Relaxed point defects in Zn3WN4 (Pbca)

Each is one defect in a periodic cell, named by the atoms that it adds and removes. Nearby atoms may have rearranged, and its site needn't be the most stable one. Unless it was free, the lattice is the bulk crystal's, which may come from another functional.

C in place of one N atom (CN63W16Zn48, charge +1, atomic moments summing to 1.4 μB), loosely relaxed in r2SCAN:
128
Lattice="0 0 -10.737 0 -11.2936 0 -13.0535 0 0" pbc="T T T"
W -4.883 -10.354 -9.751
Zn -3.257 -7.536 -9.772
N -11.383 -6.62 -9.849
W -1.633 -4.717 -9.754
Zn -3.269 -1.893 -9.771
N -8.172 -0.914 -9.845
Zn -1.709 -10.402 -9.748
N -12.985 -9.457 -9.651
C -9.889 -9.469 -9.673
Zn -6.467 -7.545 -9.726
N -8.161 -6.457 -9.654
Zn -4.837 -4.727 -9.728
N -9.698 -3.802 -9.66
N -6.628 -3.783 -9.656
Zn -0.065 -1.948 -9.749
N -11.41 -0.872 -9.645
N -3.35 -9.451 -9.127
N -6.397 -9.447 -9.12
Zn -13 -7.551 -9.054
N -1.659 -6.487 -9.146
Zn -11.355 -4.755 -9.054
N -3.164 -3.805 -9.127
N -0.094 -3.838 -9.139
Zn -6.573 -1.886 -9.055
N -4.86 -0.831 -9.138
W -11.507 -10.411 -9.023
Zn -8.184 -10.349 -9.043
Zn -9.727 -7.527 -9.014
W -8.151 -4.689 -9.039
Zn -9.794 -1.893 -9.008
N -4.883 -6.582 -8.934
N -1.626 -0.954 -8.942
N -11.425 -10.356 -7.158
N -8.161 -4.689 -7.174
Zn -3.257 -9.403 -7.084
W -4.89 -6.581 -7.067
Zn -3.264 -3.758 -7.085
W -1.629 -0.944 -7.071
N -8.187 -10.447 -6.956
Zn -6.471 -9.382 -7.027
N -12.942 -7.481 -6.97
N -9.866 -7.489 -6.985
Zn -1.687 -6.557 -7.048
N -11.386 -4.816 -6.962
Zn -0.045 -3.748 -7.043
N -9.693 -1.838 -6.973
N -6.632 -1.831 -6.967
Zn -4.834 -0.91 -7.041
N -1.662 -10.465 -6.466
N -6.421 -7.476 -6.455
N -4.863 -4.81 -6.461
N -0.102 -1.842 -6.459
Zn -13.016 -9.384 -6.371
N -3.354 -7.488 -6.446
W -11.416 -6.587 -6.359
Zn -8.206 -6.542 -6.373
Zn -6.566 -3.739 -6.376
N -3.168 -1.842 -6.447
Zn -11.365 -0.916 -6.362
W -8.157 -0.935 -6.352
Zn -9.789 -9.401 -6.341
Zn -9.794 -3.756 -6.329
N -4.886 -10.351 -6.243
N -1.636 -4.705 -6.249
N -11.416 -6.591 -4.494
N -8.168 -0.943 -4.486
W -4.897 -10.355 -4.378
Zn -1.692 -10.388 -4.365
Zn -6.478 -7.543 -4.361
Zn -3.258 -7.537 -4.404
Zn -4.839 -4.74 -4.363
W -1.632 -4.71 -4.383
Zn -3.271 -1.894 -4.407
Zn -0.05 -1.908 -4.359
N -12.957 -9.456 -4.282
N -9.891 -9.449 -4.301
N -8.187 -6.476 -4.275
N -9.698 -3.801 -4.288
N -6.629 -3.808 -4.279
N -11.396 -0.837 -4.271
N -6.429 -9.451 -3.768
N -3.36 -9.453 -3.76
N -1.661 -6.482 -3.773
N -3.172 -3.808 -3.761
N -0.103 -3.814 -3.769
N -4.869 -0.834 -3.769
W -11.43 -10.355 -3.676
Zn -8.217 -10.372 -3.717
Zn -13.01 -7.549 -3.697
Zn -9.785 -7.534 -3.668
Zn -11.368 -4.735 -3.697
W -8.159 -4.703 -3.667
Zn -6.572 -1.902 -3.702
N -4.888 -6.593 -3.561
Zn -9.798 -1.888 -3.645
N -1.646 -0.949 -3.573
N -11.428 -10.352 -1.81
N -8.166 -4.692 -1.801
Zn -6.48 -9.384 -1.681
Zn -3.262 -9.402 -1.72
W -4.893 -6.584 -1.696
Zn -1.689 -6.562 -1.679
Zn -3.269 -3.758 -1.72
Zn -0.055 -3.752 -1.684
Zn -4.841 -0.905 -1.68
W -1.641 -0.946 -1.708
N -8.191 -10.454 -1.608
N -12.947 -7.489 -1.595
N -9.878 -7.479 -1.625
N -11.397 -4.822 -1.587
N -9.704 -1.837 -1.598
N -6.647 -1.827 -1.597
N -1.669 -10.467 -1.104
N -6.424 -7.487 -1.084
N -3.358 -7.489 -1.076
N -4.869 -4.811 -1.089
N -3.181 -1.843 -1.078
N -0.112 -1.846 -1.1
Zn -13.023 -9.394 -1.021
Zn -9.79 -9.394 -1.006
W -11.418 -6.592 -0.987
Zn -8.207 -6.549 -1.012
Zn -9.797 -3.757 -0.962
Zn -6.57 -3.74 -1.013
Zn -11.385 -0.913 -1.021
W -8.168 -0.929 -0.985
N -4.893 -10.348 -0.881
N -1.642 -4.708 -0.883

C in place of one N atom (CN63W16Zn48, atomic moments summing to 0.7 μB), loosely relaxed in r2SCAN:
128
Lattice="0 0 -10.737 0 -11.2936 0 -13.0535 0 0" pbc="T T T"
W -4.892 -10.353 -9.758
Zn -3.257 -7.538 -9.777
N -11.377 -6.623 -9.844
W -1.635 -4.717 -9.757
Zn -3.272 -1.891 -9.779
N -8.176 -0.899 -9.848
Zn -1.706 -10.399 -9.749
C -9.917 -9.465 -9.681
Zn -6.469 -7.544 -9.732
Zn -4.841 -4.727 -9.732
N -9.698 -3.806 -9.656
Zn -0.057 -1.938 -9.739
N -12.986 -9.453 -9.648
N -8.168 -6.464 -9.643
N -6.63 -3.789 -9.648
N -11.41 -0.874 -9.642
N -3.354 -9.451 -9.134
N -6.403 -9.446 -9.13
Zn -12.995 -7.551 -9.052
N -1.66 -6.487 -9.148
Zn -11.356 -4.76 -9.052
N -3.167 -3.805 -9.13
N -0.097 -3.839 -9.142
Zn -6.584 -1.884 -9.062
N -4.865 -0.831 -9.148
W -11.502 -10.403 -9.015
Zn -8.202 -10.337 -9.045
Zn -9.734 -7.554 -8.984
W -8.153 -4.695 -9.033
Zn -9.796 -1.888 -9.015
N -4.881 -6.582 -8.939
N -1.636 -0.954 -8.945
N -8.164 -4.692 -7.167
N -11.434 -10.359 -7.141
Zn -3.258 -9.404 -7.093
W -4.893 -6.581 -7.072
Zn -3.268 -3.757 -7.089
Zn -4.841 -0.907 -7.051
W -1.637 -0.946 -7.075
Zn -6.478 -9.384 -7.034
N -12.947 -7.481 -6.967
N -9.876 -7.479 -6.953
Zn -1.687 -6.559 -7.049
N -11.39 -4.812 -6.956
Zn -0.049 -3.751 -7.045
N -9.696 -1.841 -6.976
N -6.632 -1.831 -6.967
N -8.184 -10.452 -6.949
N -1.67 -10.468 -6.468
N -6.422 -7.475 -6.459
N -4.866 -4.81 -6.463
N -3.177 -1.844 -6.452
N -0.112 -1.846 -6.462
Zn -13.017 -9.39 -6.373
N -3.357 -7.489 -6.45
Zn -8.208 -6.543 -6.369
Zn -6.572 -3.735 -6.374
Zn -11.372 -0.916 -6.371
W -8.161 -0.936 -6.351
N -4.886 -10.348 -6.254
Zn -9.804 -9.411 -6.347
W -11.423 -6.583 -6.346
N -1.641 -4.707 -6.251
Zn -9.796 -3.756 -6.326
N -11.424 -6.59 -4.481
N -8.17 -0.947 -4.486
W -4.896 -10.355 -4.388
Zn -1.693 -10.393 -4.368
Zn -6.478 -7.546 -4.362
Zn -3.259 -7.538 -4.408
Zn -4.842 -4.738 -4.364
W -1.634 -4.713 -4.384
Zn -3.275 -1.892 -4.412
Zn -0.05 -1.912 -4.362
N -12.964 -9.458 -4.284
N -9.892 -9.45 -4.298
N -8.185 -6.476 -4.273
N -9.7 -3.806 -4.284
N -6.631 -3.808 -4.276
N -11.397 -0.845 -4.28
N -6.424 -9.453 -3.78
N -3.358 -9.453 -3.765
N -1.664 -6.484 -3.774
N -3.172 -3.807 -3.764
N -0.106 -3.818 -3.768
N -4.87 -0.834 -3.779
W -11.433 -10.361 -3.685
Zn -8.22 -10.373 -3.716
Zn -13.01 -7.557 -3.688
Zn -9.786 -7.538 -3.664
Zn -11.367 -4.741 -3.684
W -8.16 -4.706 -3.663
Zn -6.577 -1.901 -3.693
N -4.887 -6.591 -3.568
Zn -9.801 -1.889 -3.643
N -1.645 -0.953 -3.576
N -11.434 -10.362 -1.827
N -8.169 -4.704 -1.796
Zn -6.488 -9.389 -1.684
Zn -3.261 -9.405 -1.725
W -4.896 -6.584 -1.702
Zn -1.685 -6.565 -1.676
Zn -3.272 -3.759 -1.722
Zn -0.05 -3.753 -1.676
Zn -4.846 -0.906 -1.682
W -1.639 -0.946 -1.711
N -8.192 -10.466 -1.627
N -12.946 -7.491 -1.591
N -9.881 -7.485 -1.631
N -11.396 -4.825 -1.582
N -9.706 -1.84 -1.599
N -6.642 -1.833 -1.593
N -1.667 -10.467 -1.106
N -6.423 -7.485 -1.092
N -3.359 -7.491 -1.081
N -4.87 -4.812 -1.094
N -3.179 -1.843 -1.084
N -0.113 -1.846 -1.098
Zn -13.007 -9.4 -1.015
Zn -9.801 -9.417 -0.959
W -11.411 -6.599 -0.984
Zn -8.216 -6.563 -1.005
Zn -9.798 -3.758 -0.959
Zn -6.579 -3.741 -1.008
Zn -11.377 -0.906 -1.003
W -8.167 -0.926 -0.989
N -4.893 -10.346 -0.889
N -1.644 -4.71 -0.886
